Relaxed point defects in Ca4GeN4 (P21/c)

Each is one defect in a periodic cell, named by the atoms that it adds and removes. Nearby atoms may have rearranged, and its site needn't be the most stable one. Unless it was free, the lattice is the bulk crystal's, which may come from another functional.

One interstitial Ag atom (AgCa32Ge8N32, charge +1), relaxed in r2SCAN:
73
Lattice="9.232 -6.027 0.011 -9.232 -6.027 -0.011 4.9414 0 -9.947" pbc="T T T"
N 5.691 -7.451 -9.835
N 5.703 -1.43 -9.807
Ca 10.115 -7.579 -9.583
Ca 0.829 -7.544 -9.512
Ge 11.86 -5.159 -9.493
Ge 2.524 -5.138 -9.47
N 8.257 -6.177 -8.887
N -1.084 -6.073 -8.865
N 1.627 -9.734 -8.775
Ca 3.908 -8.57 -8.776
N 1.562 -3.652 -8.816
Ca 3.934 -2.52 -8.79
Ca -3.685 -5.421 -8.477
Ca 5.26 -5.587 -8.386
N 2.609 -6.504 -8.134
N 11.946 -6.518 -8.138
Ag 7.857 -4.434 -7.772
Ca 7.086 -8.05 -7.672
Ca -2.235 -7.851 -7.686
Ca 0.326 -5.011 -7.274
Ca 10.142 -5.426 -7.185
N 4.964 -9.55 -6.887
N 4.72 -3.507 -6.768
Ca 1.743 -8.524 -6.55
Ca 1.983 -2.609 -6.51
Ca 3.672 -11.554 -6.094
N -0.818 -9.119 -6.141
N 5.797 -6.686 -6.119
N -3.404 -6.65 -6.075
Ca 3.464 -5.595 -6.109
N -0.678 -3.075 -6.077
Ge 4.839 -8.211 -5.524
Ge 4.839 -2.141 -5.458
Ca -2.587 -4.517 -5.44
Ca 6.462 -4.553 -5.342
N 1.728 -10.528 -5.168
N 1.736 -4.492 -5.089
N 3.172 -7.59 -4.855
N 3.199 -1.475 -4.801
Ca 7.579 -7.48 -4.556
Ge 0.056 -9.915 -4.519
Ca -1.662 -7.476 -4.544
Ge 0.098 -3.819 -4.434
N 5.633 -8.942 -3.901
N 8.315 -5.353 -3.851
Ca 1.422 -6.476 -3.764
N -0.892 -5.334 -3.822
N 5.65 -2.864 -3.841
Ca 1.426 -0.462 -3.776
Ca 3.115 -9.534 -3.447
Ca 3.143 -3.497 -3.392
N 0.056 -8.529 -3.212
N 0.021 -2.471 -3.085
Ca -4.637 -6.916 -2.703
Ca 4.604 -6.949 -2.731
Ca -2.071 -9.948 -2.319
Ca -2.123 -3.907 -2.309
N -6.793 -5.472 -1.894
N 2.497 -5.461 -1.882
Ca -0.731 -6.5 -1.575
Ca 8.599 -6.541 -1.587
Ca 1.064 -9.448 -1.248
N 3.382 -8.322 -1.175
Ca 1.077 -3.465 -1.16
N -3.207 -5.893 -1.119
N 6.099 -5.91 -1.139
N 3.401 -2.306 -1.148
Ge -6.826 -6.829 -0.552
Ge 2.392 -6.821 -0.566
Ca 4.217 -4.451 -0.486
Ca -5.124 -4.449 -0.473
N -0.706 -10.5 -0.241
N -0.768 -4.498 -0.206

One interstitial Ag atom (AgCa32Ge8N32, charge +3), loosely relaxed in r2SCAN:
73
Lattice="9.232 -6.027 0.011 -9.232 -6.027 -0.011 4.9414 0 -9.947" pbc="T T T"
N 4.309 -4.765 -9.868
N 5.746 -7.627 -9.824
N 5.705 -1.619 -9.757
Ca 0.798 -7.614 -9.544
Ca 10.045 -7.618 -9.542
Ge 11.783 -5.335 -9.466
Ge 2.46 -5.161 -9.454
N 1.598 -9.785 -8.878
N -1.105 -6.149 -8.862
N 8.191 -6.147 -8.898
Ca 3.809 -8.978 -8.835
N 1.581 -3.665 -8.808
Ca 3.897 -2.567 -8.675
Ag 4.535 -6.559 -8.457
Ca -3.61 -5.59 -8.429
Ca 6.351 -4.77 -8.233
N 11.717 -6.601 -8.061
N 2.385 -6.503 -8.035
Ca 7.091 -8.112 -7.748
Ca -2.115 -7.948 -7.573
Ca 9.668 -5.124 -7.263
Ca 0.335 -5.066 -7.245
N 4.879 -9.575 -6.863
N 4.985 -3.473 -6.786
Ca 1.802 -8.504 -6.509
Ca 1.749 -2.454 -6.506
N 5.787 -6.661 -6.359
Ca 3.522 -11.599 -6.166
N -0.777 -9.218 -6.102
N -3.398 -6.656 -6.085
Ca 3.504 -5.438 -6.112
N -0.709 -3.107 -6.092
Ge 4.836 -8.176 -5.581
Ca -2.641 -4.532 -5.455
Ge 4.86 -2.137 -5.457
Ca 6.554 -4.537 -5.264
N 1.725 -10.517 -5.137
N 1.707 -4.47 -5.104
N 3.227 -7.508 -4.864
N 3.2 -1.518 -4.811
Ca 7.602 -7.49 -4.604
Ge 0.065 -9.906 -4.471
Ca -1.668 -7.496 -4.507
Ge 0.057 -3.854 -4.441
N 5.674 -8.858 -3.957
Ca 1.424 -6.484 -3.796
N -0.923 -5.351 -3.799
N 8.33 -5.382 -3.809
N 5.64 -2.893 -3.818
Ca 1.417 -0.461 -3.781
Ca 3.139 -9.539 -3.481
Ca 3.148 -3.498 -3.425
N 0.013 -8.536 -3.126
N -0.06 -2.506 -3.09
Ca 4.59 -6.99 -2.725
Ca -4.652 -6.95 -2.709
Ca -2.196 -3.915 -2.37
Ca 7.134 -3.989 -2.252
N -6.813 -5.554 -1.866
N 2.407 -5.51 -1.867
Ca -0.679 -6.571 -1.611
Ca 8.548 -6.648 -1.586
Ca 1.051 -9.612 -1.27
Ca 1.04 -3.523 -1.257
N 3.334 -8.4 -1.192
N 3.37 -2.376 -1.168
N 6.058 -6.022 -1.132
N -3.182 -5.891 -1.113
Ge 2.422 -6.861 -0.557
Ge -6.855 -6.929 -0.534
Ca -5.168 -4.509 -0.45
Ca 4.191 -4.51 -0.523
N -0.709 -10.742 -0.2

One interstitial Ag atom (AgCa32Ge8N32, charge -1), loosely relaxed in r2SCAN:
73
Lattice="9.232 -6.027 0.011 -9.232 -6.027 -0.011 4.9414 0 -9.947" pbc="T T T"
N 5.766 -7.549 -9.897
N 5.672 -1.477 -9.802
Ca 10.085 -7.561 -9.541
Ge 2.623 -5.146 -9.533
Ca 0.887 -7.51 -9.36
Ge 11.818 -5.199 -9.425
Ca 4.019 -8.611 -8.897
N 8.192 -6.169 -8.921
N -1.235 -5.92 -8.901
N 1.632 -9.707 -8.835
N 1.615 -3.688 -8.828
Ca 3.874 -2.55 -8.786
N 2.996 -6.561 -8.38
Ca 5.447 -5.609 -8.447
Ca -3.636 -5.534 -8.421
N 11.776 -6.562 -8.093
Ca 7.147 -8.065 -7.732
Ca 6.871 -2.197 -7.663
Ca 9.508 -5.044 -7.273
Ca 0.204 -4.917 -7.318
N 4.787 -9.575 -6.793
N 4.788 -3.553 -6.814
Ca 2.399 -8.794 -6.57
Ag 0.084 -7.55 -6.504
Ca 1.827 -2.517 -6.515
Ca 3.35 -5.611 -6.264
N 5.916 -6.741 -6.214
Ca 3.501 -11.7 -6.148
N -3.457 -6.74 -6.108
N -0.733 -3.088 -6.079
N 8.193 -3.457 -6.038
Ge 4.958 -8.169 -5.484
Ge 4.791 -2.214 -5.451
Ca -2.632 -4.582 -5.439
Ca 6.41 -4.652 -5.305
N 1.675 -10.538 -5.144
N 1.726 -4.438 -5.12
N 3.319 -7.537 -4.8
N 3.158 -1.543 -4.791
Ca 7.633 -7.501 -4.551
Ge -0.007 -9.944 -4.469
Ca -1.782 -7.501 -4.455
Ge 0.077 -3.858 -4.444
N 5.745 -8.923 -3.898
Ca 1.382 -6.542 -3.934
N -0.933 -5.338 -3.801
N 5.561 -2.941 -3.809
Ca 1.399 -0.459 -3.765
N 8.315 -5.406 -3.702
Ca 3.235 -9.585 -3.442
Ca 3.094 -3.567 -3.421
N -0.052 -8.545 -3.146
N 0.049 -2.492 -3.114
Ca 4.604 -6.927 -2.724
Ca -4.694 -6.997 -2.626
Ca -2.098 -3.927 -2.305
Ca 7.114 -3.956 -2.247
N -6.722 -5.518 -1.949
N 2.487 -5.506 -1.937
Ca -0.63 -6.527 -1.583
Ca 8.51 -6.587 -1.546
Ca 1.079 -9.552 -1.289
N 3.429 -8.378 -1.253
Ca 1.089 -3.445 -1.208
N -3.203 -5.884 -1.149
N 6.066 -5.928 -1.096
N 3.391 -2.309 -1.015
Ge 2.446 -6.872 -0.605
Ge -6.853 -6.809 -0.519
Ca -5.08 -4.466 -0.495
Ca 4.155 -4.46 -0.451
N -0.704 -4.452 -0.266
N -0.698 -10.607 -0.195

One interstitial Ag atom (AgCa32Ge8N32, atomic moments summing to 0.6 μB), relaxed in r2SCAN:
73
Lattice="9.232 -6.027 0.011 -9.232 -6.027 -0.011 4.9414 0 -9.947" pbc="T T T"
N 5.73 -7.473 -9.817
N 5.712 -1.415 -9.793
Ca 10.19 -7.607 -9.603
Ca 0.832 -7.55 -9.503
Ge 11.87 -5.193 -9.473
Ge 2.483 -5.123 -9.471
N 8.405 -6.326 -8.901
N -1.074 -6.069 -8.861
N 1.653 -9.712 -8.847
Ca 3.92 -8.637 -8.798
N 1.531 -3.672 -8.764
Ca 3.997 -2.532 -8.728
Ca 5.04 -5.717 -8.376
Ca -3.62 -5.459 -8.44
Ag 7.407 -4.488 -8.351
N 2.649 -6.505 -8.14
N 11.839 -6.527 -8.1
Ca 7.124 -8.026 -7.658
Ca -2.093 -7.874 -7.642
Ca 9.864 -5.187 -7.246
Ca 0.31 -5.01 -7.233
N 4.918 -9.538 -6.857
N 4.603 -3.516 -6.682
Ca 1.829 -8.506 -6.532
Ca 1.947 -2.543 -6.509
Ca 3.588 -11.568 -6.147
N -0.647 -9.04 -6.104
N -3.408 -6.66 -6.098
N 5.819 -6.667 -6.112
Ca 3.455 -5.549 -6.048
N -0.724 -3.102 -6.045
Ge 4.855 -8.183 -5.513
Ca 6.564 -4.497 -5.506
Ca -2.629 -4.517 -5.41
Ge 4.829 -2.129 -5.434
N 1.768 -10.495 -5.15
N 1.698 -4.494 -5.075
N 3.195 -7.561 -4.82
N 3.203 -1.453 -4.762
Ge 0.107 -9.842 -4.496
Ca -1.648 -7.472 -4.534
Ca 7.581 -7.46 -4.533
Ge 0.07 -3.826 -4.409
N 5.653 -8.919 -3.891
N 8.348 -5.325 -3.912
N 5.687 -2.868 -3.85
N -0.914 -5.339 -3.782
Ca 1.422 -0.419 -3.789
Ca 1.425 -6.492 -3.726
Ca 3.189 -9.549 -3.438
Ca 3.101 -3.479 -3.398
N 0.014 -8.507 -3.116
N 0.033 -2.472 -3.068
Ca -4.634 -6.923 -2.703
Ca 4.617 -6.941 -2.739
Ca 7.187 -3.955 -2.348
Ca -2.109 -3.892 -2.29
N -6.798 -5.479 -1.885
N 2.532 -5.481 -1.865
Ca -0.743 -6.528 -1.57
Ca 8.644 -6.541 -1.569
Ca 1.083 -9.463 -1.24
N 3.399 -8.362 -1.239
N 6.156 -5.937 -1.157
N 3.421 -2.299 -1.166
N -3.241 -5.882 -1.11
Ca 1.098 -3.492 -1.084
Ge 2.451 -6.867 -0.551
Ge -6.819 -6.841 -0.55
Ca 4.282 -4.451 -0.561
Ca -5.138 -4.457 -0.455
N -0.671 -10.55 -0.203
N -0.815 -4.487 -0.206

One interstitial Ag atom (AgCa32Ge8N32, charge +2, atomic moments summing to 0.8 μB), loosely relaxed in r2SCAN:
73
Lattice="9.232 -6.027 0.011 -9.232 -6.027 -0.011 4.9414 0 -9.947" pbc="T T T"
N 4.292 -4.701 -9.899
N 5.73 -7.668 -9.848
N 5.705 -1.604 -9.759
Ca 0.804 -7.609 -9.536
Ca 10.035 -7.621 -9.542
Ge 11.78 -5.338 -9.469
Ge 2.474 -5.163 -9.438
N 1.596 -9.79 -8.886
N 8.179 -6.159 -8.895
N -1.11 -6.146 -8.864
Ca 3.822 -8.984 -8.845
N 1.574 -3.664 -8.806
Ca 3.897 -2.564 -8.687
Ag 4.516 -6.587 -8.437
Ca -3.596 -5.583 -8.434
Ca 6.315 -4.794 -8.238
N 11.711 -6.599 -8.06
N 2.338 -6.5 -8.02
Ca 7.069 -8.097 -7.736
Ca -2.117 -7.954 -7.581
Ca 0.337 -5.07 -7.256
Ca 9.66 -5.121 -7.27
N 4.879 -9.569 -6.861
N 4.981 -3.47 -6.787
Ca 1.817 -8.503 -6.519
Ca 1.752 -2.46 -6.51
N 5.812 -6.644 -6.299
Ca 3.524 -11.596 -6.169
N -0.772 -9.211 -6.108
N -3.393 -6.654 -6.087
Ca 3.506 -5.451 -6.12
N -0.709 -3.105 -6.091
Ge 4.846 -8.168 -5.57
Ca -2.641 -4.522 -5.458
Ge 4.862 -2.135 -5.459
Ca 6.558 -4.533 -5.268
N 1.727 -10.52 -5.143
N 1.715 -4.466 -5.102
N 3.225 -7.514 -4.861
N 3.204 -1.513 -4.812
Ca 7.598 -7.489 -4.599
Ge 0.07 -9.903 -4.476
Ca -1.663 -7.493 -4.505
Ge 0.063 -3.849 -4.444
N 5.675 -8.869 -3.945
Ca 1.425 -6.483 -3.796
N 8.331 -5.372 -3.804
N -0.917 -5.348 -3.803
N 5.645 -2.885 -3.816
Ca 1.42 -0.459 -3.782
Ca 3.151 -9.541 -3.482
Ca 3.144 -3.496 -3.424
N 0.022 -8.533 -3.136
N -0.046 -2.5 -3.093
Ca -4.649 -6.953 -2.697
Ca 4.592 -6.995 -2.726
Ca -2.181 -3.923 -2.359
Ca 7.131 -3.986 -2.252
N -6.8 -5.558 -1.872
N 2.39 -5.517 -1.86
Ca -0.664 -6.561 -1.586
Ca 8.555 -6.649 -1.591
Ca 1.052 -9.609 -1.28
N 3.352 -8.402 -1.205
Ca 1.032 -3.519 -1.25
N 3.373 -2.382 -1.163
N 6.054 -6.023 -1.137
N -3.175 -5.894 -1.108
Ge 2.407 -6.888 -0.559
Ge -6.85 -6.929 -0.538
Ca -5.161 -4.51 -0.453
Ca 4.174 -4.523 -0.519
N -0.711 -10.752 -0.206

One interstitial Mg atom (Ca32Ge8MgN32, charge +2), loosely relaxed in r2SCAN:
73
Lattice="9.232 -6.027 0.011 -9.232 -6.027 -0.011 4.9414 0 -9.947" pbc="T T T"
N 5.704 -7.451 -9.84
N 5.695 -1.45 -9.805
Ca 0.894 -7.526 -9.703
Ca 10.078 -7.48 -9.473
Ge 2.554 -5.1 -9.515
Ge 11.808 -5.065 -9.324
N 1.582 -3.585 -8.898
Ca 3.931 -8.408 -8.778
N -1.006 -6.196 -8.847
N 8.126 -6.096 -8.843
Ca 3.895 -2.527 -8.784
N 1.693 -9.573 -8.434
Ca -3.685 -5.48 -8.426
Ca 5.641 -5.443 -8.442
N 2.439 -6.428 -8.194
N 11.82 -6.488 -8.067
Ca 7.079 -8.061 -7.703
Ca 6.982 -2.096 -7.667
Ca 0.3 -4.874 -7.405
Ca 9.546 -5.09 -7.171
N 4.929 -3.574 -6.881
N 4.844 -9.644 -6.828
Ca 1.011 -7.725 -6.772
Mg 2.803 -9.536 -6.504
Ca 1.804 -2.533 -6.501
Ca 3.498 -5.589 -6.269
N 5.79 -6.719 -6.188
N -0.771 -9.181 -6.066
N -3.395 -6.774 -6.064
Ca -5.618 -5.905 -6.074
N -0.735 -3.111 -6.109
Ge 4.843 -8.195 -5.528
Ge 4.877 -2.312 -5.471
Ca -2.649 -4.584 -5.43
Ca 6.605 -4.616 -5.41
N 2.989 -7.795 -5.251
N 1.759 -10.68 -5.172
N 1.704 -4.581 -5.201
N 3.204 -1.689 -4.791
Ca 7.6 -7.509 -4.558
Ge 0.124 -9.915 -4.484
Ca -1.685 -7.544 -4.48
Ge 0.079 -3.894 -4.486
N 5.592 -8.855 -3.888
N -0.903 -5.382 -3.854
N 5.662 -3.009 -3.859
Ca 1.458 -6.518 -3.786
N 8.356 -5.375 -3.81
Ca 1.422 -0.529 -3.743
Ca 3.067 -9.512 -3.435
Ca 3.161 -3.618 -3.407
N 0.162 -8.538 -3.184
N 0.015 -2.52 -3.155
Ca -4.652 -6.975 -2.762
Ca 4.676 -6.895 -2.606
Ca 7.134 -3.96 -2.282
Ca -2.119 -3.912 -2.334
N -6.802 -5.488 -1.863
N 2.516 -5.486 -1.904
Ca -0.652 -6.471 -1.587
Ca 8.577 -6.483 -1.503
Ca 1.052 -9.465 -1.194
N 3.402 -8.318 -1.193
N -3.169 -5.861 -1.205
Ca 1.047 -3.433 -1.24
N 3.384 -2.328 -1.189
N 6.004 -5.745 -0.998
Ge 2.414 -6.833 -0.551
Ge -6.817 -6.859 -0.527
Ca -5.089 -4.439 -0.535
Ca 4.079 -4.432 -0.366
N -0.724 -4.49 -0.209
N -0.758 -10.456 -0.135

One interstitial Mg atom (Ca32Ge8MgN32), loosely relaxed in r2SCAN:
73
Lattice="9.232 -6.027 0.011 -9.232 -6.027 -0.011 4.9414 0 -9.947" pbc="T T T"
N 5.738 -7.452 -9.78
N 5.625 -1.34 -9.844
Ca 10.13 -7.599 -9.587
Ca 0.741 -7.569 -9.528
Ge 2.536 -5.195 -9.434
Ge 11.721 -5.125 -9.434
N -1.135 -6.075 -8.875
N 8.314 -6.214 -8.759
N 1.577 -3.689 -8.795
Ca 3.916 -2.547 -8.796
N 1.311 -9.836 -8.688
Ca 3.933 -8.459 -8.723
Ca -3.794 -5.387 -8.484
Ca 5.589 -5.441 -8.416
N 2.459 -6.575 -8.105
N 11.901 -6.507 -8.113
Mg 8.388 -4.099 -8.103
Ca 7.121 -8.075 -7.663
Ca -2.355 -7.859 -7.708
Ca 0.314 -5.079 -7.275
Ca 10.005 -5.706 -6.997
N 4.918 -9.57 -6.872
N 4.669 -3.505 -6.751
Ca 1.727 -8.614 -6.553
Ca 1.999 -2.689 -6.509
N -0.721 -9.228 -6.172
Ca 3.473 -5.638 -6.169
Ca 3.638 -11.58 -6.075
N 5.804 -6.705 -6.145
N -0.681 -3.108 -6.061
N -3.429 -6.658 -6.031
Ge 4.839 -8.222 -5.519
Ca 6.529 -4.55 -5.469
Ca -2.602 -4.543 -5.432
Ge 4.815 -2.161 -5.442
N 1.744 -10.588 -5.117
N 1.725 -4.54 -5.089
N 3.178 -7.608 -4.848
N 3.164 -1.502 -4.801
Ca -1.626 -7.521 -4.581
Ge 0.077 -9.933 -4.5
Ca 7.572 -7.516 -4.539
Ge 0.088 -3.857 -4.423
N 5.646 -8.953 -3.897
N 8.31 -5.383 -3.87
N 5.666 -2.888 -3.861
Ca 1.432 -6.514 -3.761
N -0.902 -5.377 -3.825
Ca 1.431 -0.495 -3.688
Ca 3.114 -9.553 -3.421
Ca 3.104 -3.503 -3.431
N 0.038 -8.558 -3.168
N 0.002 -2.511 -3.066
Ca 4.602 -6.979 -2.737
Ca -4.595 -6.897 -2.745
Ca -2.112 -3.946 -2.292
Ca 7.155 -3.928 -2.347
N 2.472 -5.506 -1.862
N -6.821 -5.404 -1.871
Ca -0.677 -6.507 -1.555
Ca 8.492 -6.523 -1.565
N 3.361 -2.227 -1.3
Ca 1.04 -9.44 -1.202
N 3.406 -8.337 -1.158
N -3.194 -5.926 -1.102
N 6.063 -5.895 -1.136
Ca 1.111 -3.436 -1.073
Ca 4.181 -4.425 -0.677
Ge -6.87 -6.796 -0.57
Ge 2.459 -6.831 -0.486
Ca -5.111 -4.462 -0.456
N -0.857 -10.394 -0.181
N -0.76 -4.542 -0.163

One interstitial Mg atom (Ca32Ge8MgN32, charge +1, atomic moments summing to 0.4 μB), loosely relaxed in r2SCAN:
73
Lattice="9.232 -6.027 0.011 -9.232 -6.027 -0.011 4.9414 0 -9.947" pbc="T T T"
N 5.719 -7.446 -9.782
N 5.63 -1.366 -9.828
Ca 10.093 -7.581 -9.556
Ca 0.772 -7.548 -9.532
Ge 2.544 -5.184 -9.44
Ge 11.719 -5.133 -9.425
N -1.122 -6.095 -8.86
N 8.251 -6.107 -8.778
N 1.58 -3.676 -8.811
Ca 3.895 -2.537 -8.805
N 1.311 -9.827 -8.695
Ca 3.921 -8.462 -8.729
Ca -3.798 -5.39 -8.48
Ca 5.569 -5.447 -8.408
N 2.474 -6.558 -8.105
N 11.884 -6.504 -8.095
Mg 8.477 -4.073 -8.104
Ca 7.099 -8.067 -7.67
Ca -2.369 -7.86 -7.693
Ca 0.325 -5.067 -7.277
N 4.918 -9.567 -6.879
Ca 9.994 -5.739 -6.948
N 4.718 -3.497 -6.782
Ca 1.749 -8.615 -6.547
Ca 2.01 -2.686 -6.515
N -0.743 -9.248 -6.197
Ca 3.484 -5.636 -6.164
Ca 3.645 -11.578 -6.066
N 5.805 -6.707 -6.145
N -0.66 -3.072 -6.076
N -3.425 -6.661 -6.023
Ge 4.837 -8.226 -5.52
Ca 6.532 -4.561 -5.449
Ca -2.591 -4.536 -5.449
Ge 4.822 -2.168 -5.443
N 1.742 -10.587 -5.122
N 1.735 -4.532 -5.098
N 3.18 -7.608 -4.845
N 3.17 -1.51 -4.798
Ca -1.632 -7.52 -4.575
Ge 0.077 -9.941 -4.507
Ca 7.567 -7.518 -4.533
Ge 0.097 -3.847 -4.436
N 5.64 -8.961 -3.897
N 8.315 -5.388 -3.876
N 5.655 -2.908 -3.855
Ca 1.429 -6.506 -3.776
N -0.895 -5.37 -3.85
Ca 1.431 -0.501 -3.691
Ca 3.095 -9.554 -3.417
Ca 3.094 -3.506 -3.433
N 0.047 -8.563 -3.188
N 0.009 -2.509 -3.071
Ca 4.599 -7.001 -2.736
Ca -4.605 -6.921 -2.725
Ca -2.112 -3.952 -2.305
Ca 7.167 -3.935 -2.344
N 2.452 -5.495 -1.87
N -6.822 -5.425 -1.86
Ca -0.675 -6.501 -1.56
Ca 8.508 -6.524 -1.564
Ca 1.033 -9.444 -1.197
N 3.358 -2.264 -1.233
N 3.387 -8.325 -1.128
N -3.188 -5.919 -1.11
N 6.067 -5.923 -1.123
Ca 1.085 -3.438 -1.112
Ca 4.21 -4.457 -0.716
Ge -6.868 -6.808 -0.549
Ge 2.425 -6.813 -0.501
Ca -5.115 -4.46 -0.451
N -0.863 -10.404 -0.177
N -0.75 -4.535 -0.167

One interstitial O atom (Ca32Ge8N32O, charge -2), relaxed in r2SCAN:
73
Lattice="9.232 -6.027 0.011 -9.232 -6.027 -0.011 4.9414 0 -9.947" pbc="T T T"
N 5.663 -1.376 -9.854
N 5.757 -7.565 -9.795
Ca 10.202 -7.593 -9.588
Ca 0.786 -7.577 -9.543
Ge 2.575 -5.203 -9.418
Ge 11.786 -5.139 -9.437
N -1.093 -6.096 -8.891
N 1.579 -9.697 -8.776
Ca 3.923 -8.53 -8.758
N 8.336 -6.541 -8.85
N 1.598 -3.705 -8.767
O 7.42 -3.915 -8.727
Ca 3.955 -2.561 -8.738
Ca -3.708 -5.526 -8.419
Ca 5.846 -5.419 -8.44
N 11.914 -6.558 -8.184
N 2.44 -6.568 -8.083
Ca -2.143 -8.09 -7.693
Ca 7.104 -8.145 -7.677
Ca 9.209 -4.887 -7.405
Ca 0.354 -5.112 -7.256
N 4.884 -9.519 -6.827
N 4.785 -3.484 -6.754
Ca 1.811 -8.536 -6.528
Ca 1.796 -2.487 -6.543
Ca 3.428 -11.548 -6.214
Ca 3.521 -5.53 -6.232
N -3.449 -6.614 -6.085
N 5.897 -6.64 -6.137
N -0.7 -3.128 -6.055
N -0.688 -8.998 -5.983
Ge 4.892 -8.137 -5.512
Ge 4.808 -2.097 -5.486
Ca -2.648 -4.515 -5.419
Ca 6.559 -4.456 -5.407
N 1.719 -10.465 -5.087
N 1.747 -4.484 -5.116
N 3.245 -7.502 -4.841
N 3.153 -1.462 -4.827
Ca 7.618 -7.457 -4.55
Ca -1.681 -7.434 -4.503
Ge 0.083 -9.804 -4.415
Ge 0.103 -3.834 -4.431
N 5.714 -8.873 -3.888
N 5.635 -2.841 -3.865
Ca 1.451 -6.478 -3.785
N -0.888 -5.33 -3.812
N 8.31 -5.291 -3.809
Ca 1.415 -0.408 -3.762
Ca 3.232 -9.541 -3.454
Ca 3.136 -3.458 -3.421
N 0.038 -2.483 -3.075
N -0.006 -8.463 -3.048
Ca -4.626 -6.888 -2.744
Ca 4.612 -6.893 -2.72
Ca -2.148 -9.91 -2.268
Ca -2.05 -3.931 -2.277
N -6.749 -5.449 -1.908
N 2.423 -5.557 -1.821
Ca -0.544 -6.513 -1.532
Ca 8.519 -6.506 -1.545
N 3.442 -8.418 -1.317
N 3.39 -2.253 -1.296
Ca 1.062 -9.517 -1.232
N -3.167 -5.906 -1.107
N 6.05 -5.856 -1.131
Ca 1.15 -3.448 -1.028
Ge -6.839 -6.819 -0.579
Ge 2.489 -6.992 -0.525
Ca -5.077 -4.47 -0.449
Ca 3.989 -4.452 -0.351
N -0.748 -10.498 -0.185
N -0.716 -4.553 -0.121

One interstitial O atom (Ca32Ge8N32O, charge -1, atomic moments summing to 0.8 μB), loosely relaxed in r2SCAN:
73
Lattice="9.232 -6.027 0.011 -9.232 -6.027 -0.011 4.9414 0 -9.947" pbc="T T T"
N 5.721 -7.505 -9.802
N 5.683 -1.416 -9.841
Ca 10.192 -7.575 -9.578
Ca 0.81 -7.556 -9.539
Ge 2.565 -5.176 -9.419
Ge 11.802 -5.145 -9.427
N 8.287 -6.436 -8.887
N -1.087 -6.109 -8.894
N 1.601 -9.684 -8.784
Ca 3.91 -8.537 -8.761
N 1.583 -3.677 -8.78
O 7.475 -4.14 -8.687
Ca 3.937 -2.535 -8.743
Ca -3.636 -5.543 -8.406
Ca 5.681 -5.419 -8.404
N 2.467 -6.538 -8.079
N 11.838 -6.549 -8.145
Ca 7.038 -8.16 -7.663
Ca 7.096 -2.158 -7.723
Ca 0.337 -5.093 -7.257
Ca 9.347 -4.893 -7.336
N 4.905 -9.513 -6.835
N 4.817 -3.495 -6.785
Ca 1.826 -8.508 -6.52
Ca 1.808 -2.484 -6.533
Ca 3.454 -11.548 -6.208
Ca 3.514 -5.524 -6.198
N 5.89 -6.652 -6.136
N -3.42 -6.644 -6.129
N -0.718 -3.11 -6.068
N -0.671 -9.023 -6.001
Ge 4.884 -8.145 -5.5
Ge 4.828 -2.112 -5.5
Ca -2.647 -4.525 -5.412
Ca 6.583 -4.478 -5.417
N 1.736 -10.462 -5.095
N 1.732 -4.477 -5.123
N 3.238 -7.502 -4.826
N 3.178 -1.467 -4.834
Ca 7.611 -7.458 -4.537
Ca -1.668 -7.444 -4.544
Ge 0.096 -9.809 -4.415
Ge 0.091 -3.826 -4.438
N 5.691 -8.883 -3.874
N 5.651 -2.855 -3.878
Ca 1.432 -6.467 -3.789
N -0.898 -5.325 -3.812
N 8.328 -5.298 -3.811
Ca 1.427 -0.412 -3.774
Ca 3.196 -9.526 -3.432
Ca 3.132 -3.456 -3.432
N 0.007 -8.466 -3.052
N 0.047 -2.48 -3.083
Ca -4.62 -6.897 -2.742
Ca 4.613 -6.895 -2.713
Ca -2.069 -3.909 -2.275
Ca 7.1 -3.898 -2.268
N 2.465 -5.52 -1.865
N -6.758 -5.446 -1.906
Ca -0.642 -6.517 -1.547
Ca 8.55 -6.509 -1.543
N 3.401 -2.264 -1.268
Ca 1.053 -9.506 -1.209
N 3.425 -8.38 -1.214
N -3.169 -5.899 -1.106
N 6.06 -5.871 -1.116
Ca 1.134 -3.467 -1.059
Ge 2.411 -6.925 -0.588
Ge -6.831 -6.827 -0.58
Ca -5.088 -4.471 -0.449
Ca 4.049 -4.409 -0.388
N -0.726 -10.52 -0.163
N -0.737 -4.523 -0.142
